Relaxed structures: V(110) on TiO2-ended BaTiO3(001) (cubic perovskite structure)

The metal film is strained to fit the substrate, and the learned potential PET-MAD placed it. DFT then relaxed the substrate's upper half and the film's two nearest planes, with the rest of the film rigid.

The interface (9 Ba, 27 O, 9 Ti and 32 V atoms), relaxed in r2SCAN+rVV10:
77
Lattice="3.9824 3.9824 0 -7.9648 3.9824 0 0 0 29.5516" pbc="T T F"
Ba 0.006 0.007 5.522
O -1.995 1.987 5.5
O 1.987 1.987 5.5
Ba -3.976 3.989 5.522
Ba 0.006 3.989 5.522
O -1.995 5.97 5.5
Ti -1.978 2.006 7.386
O -0.008 1.987 7.413
Ti 2.004 2.006 7.386
O -5.978 3.974 7.413
O -1.995 3.974 7.413
O 1.987 3.974 7.413
O -3.99 5.969 7.413
Ti -1.978 5.988 7.386
O -0.008 5.969 7.413
Ba 0 0 9.457
O -1.991 1.991 9.457
O 1.991 1.991 9.457
Ba -3.982 3.982 9.457
Ba 0 3.982 9.457
O -1.991 5.974 9.457
Ti 1.991 1.992 11.339
Ti -1.985 1.987 11.402
Ti -1.997 5.98 11.402
O -3.982 1.991 11.497
O 0.021 1.986 11.474
O -5.979 4.003 11.474
O -1.991 3.982 11.497
O 1.997 3.962 11.475
O -4.003 5.979 11.474
Ba 0.001 0.001 13.39
Ba -3.977 3.979 13.374
Ba -0.003 3.988 13.373
O -1.915 1.917 13.462
O -2.066 6.05 13.462
O 1.992 1.992 13.64
O -3.98 1.994 15.449
Ti -2.067 2.072 15.42
O -1.989 3.985 15.449
Ti -1.911 5.899 15.42
Ti 1.993 1.994 15.534
O 0.007 1.992 16.075
O -5.974 3.99 16.075
O 1.997 3.981 16.074
O -3.985 5.98 16.074
V -3.98 1.995 17.485
V 0.521 3.468 17.503
V -1.989 3.985 17.484
V -4.498 4.504 17.503
V -1.429 1.437 17.616
V -2.548 6.536 17.615
V 1.008 1.009 17.684
V 2.981 2.981 17.684
V 0.004 0.005 19.747
V -0.505 2.533 19.744
V -2.975 2.983 19.717
V -5.433 3.478 19.745
V 1.458 4.496 19.745
V -1 4.991 19.717
V -3.47 5.441 19.745
V 1.995 1.996 19.778
V 1 1.001 21.892
V -1.489 1.499 21.892
V -3.978 1.997 21.892
V 2.992 2.992 21.892
V 0.503 3.49 21.892
V -1.986 3.988 21.892
V -4.476 4.486 21.892
V -2.484 6.477 21.892
V 0.005 0.005 23.996
V 1.996 1.997 23.996
V -0.493 2.494 23.996
V -2.982 2.992 23.996
V -5.471 3.49 23.996
V 1.498 4.486 23.996
V -0.991 4.983 23.996
V -3.48 5.481 23.996

The substrate's slab alone (9 Ba, 27 O and 9 Ti atoms), relaxed in r2SCAN+rVV10:
45
Lattice="3.9824 3.9824 0 -7.9648 3.9824 0 0 0 29.5516" pbc="T T F"
Ba 0.006 0.007 5.522
O -1.995 1.987 5.5
O 1.987 1.987 5.5
Ba -3.976 3.989 5.522
Ba 0.006 3.989 5.522
O -1.995 5.97 5.5
Ti -1.978 2.006 7.386
O -0.008 1.987 7.413
Ti 2.004 2.006 7.386
O -5.978 3.974 7.413
O -1.995 3.974 7.413
O 1.987 3.974 7.413
O -3.99 5.969 7.413
Ti -1.978 5.988 7.386
O -0.008 5.969 7.413
Ba 0 0 9.457
O -1.991 1.991 9.457
O 1.991 1.991 9.457
Ba -3.982 3.982 9.457
Ba 0 3.982 9.457
O -1.991 5.974 9.457
O -3.932 1.966 11.436
O 0.05 1.966 11.435
Ti -2.058 2.053 11.409
Ti 1.924 2.053 11.41
O -5.946 3.935 11.434
O -1.963 3.935 11.434
O 2.019 3.935 11.434
O -3.932 5.948 11.436
Ti -2.058 6.036 11.41
O -1.966 1.989 13.446
O -5.95 5.974 13.444
O -1.968 5.974 13.445
Ba -3.996 3.976 13.522
Ba -0.016 3.977 13.521
Ba 3.968 3.976 13.518
Ti -2.063 1.906 15.318
Ti -6.047 5.897 15.317
Ti -2.068 5.896 15.318
O -3.879 2.047 15.443
O 0.102 2.043 15.443
O -5.915 4.075 15.448
O -1.929 4.078 15.447
O 2.051 4.075 15.444
O -3.884 6.028 15.438

The substrate's slab alone (9 Ba, 27 O and 9 Ti atoms), relaxed in r2SCAN+rVV10:
45
Lattice="3.9824 3.9824 0 -7.9648 3.9824 0 0 0 29.5516" pbc="T T F"
Ba 0.006 0.007 5.522
O -1.995 1.987 5.5
O 1.987 1.987 5.5
Ba -3.976 3.989 5.522
Ba 0.006 3.989 5.522
O -1.995 5.97 5.5
Ti -1.978 2.006 7.386
O -0.008 1.987 7.413
Ti 2.004 2.006 7.386
O -5.978 3.974 7.413
O -1.995 3.974 7.413
O 1.987 3.974 7.413
O -3.99 5.969 7.413
Ti -1.978 5.988 7.386
O -0.008 5.969 7.413
Ba 0 0 9.457
O -1.991 1.991 9.457
O 1.991 1.991 9.457
Ba -3.982 3.982 9.457
Ba 0 3.982 9.457
O -1.991 5.974 9.457
Ti -1.984 1.983 11.404
O -0.005 1.992 11.428
O -5.976 3.987 11.428
O -1.993 3.987 11.428
O 1.989 3.987 11.428
Ti -5.966 5.966 11.404
O -3.988 5.975 11.428
Ti -1.984 5.966 11.404
O -0.005 5.975 11.428
O -2.004 2.003 13.434
O 1.979 2.003 13.434
O -2.004 5.985 13.434
Ba -3.972 3.971 13.506
Ba 0.011 3.971 13.506
Ba -3.972 7.953 13.506
Ti -1.914 1.913 15.31
Ti -5.896 5.895 15.31
Ti -1.914 5.895 15.31
O -4.082 2.05 15.435
O -0.1 2.05 15.435
O -6.034 4.081 15.435
O -2.052 4.081 15.435
O 1.931 4.081 15.435
O -4.082 6.033 15.435

The strained film alone (32 V atoms), relaxed in r2SCAN+rVV10:
32
Lattice="3.9824 3.9824 0 -7.9648 3.9824 0 0 0 29.5516" pbc="T T F"
V -0.802 1.41 17.612
V -3.291 1.908 17.612
V 1.19 3.401 17.612
V -1.299 3.899 17.612
V -3.788 4.397 17.612
V -6.277 4.895 17.612
V -1.797 6.388 17.612
V -4.286 6.886 17.612
V 0.193 2.405 19.691
V -2.296 2.903 19.691
V -4.785 3.401 19.691
V -7.274 3.899 19.691
V 2.185 4.397 19.691
V -0.304 4.894 19.691
V -2.793 5.392 19.691
V -5.282 5.89 19.691
V -0.803 1.409 21.843
V -3.292 1.906 21.843
V 1.189 3.4 21.843
V -1.3 3.898 21.843
V -3.789 4.395 21.843
V -6.278 4.893 21.843
V -1.798 6.387 21.843
V -4.287 6.884 21.843
V 0.193 2.404 23.947
V -2.296 2.902 23.947
V -4.785 3.4 23.947
V -7.274 3.898 23.947
V 2.184 4.395 23.947
V -0.305 4.893 23.947
V -2.794 5.391 23.947
V -5.283 5.889 23.947
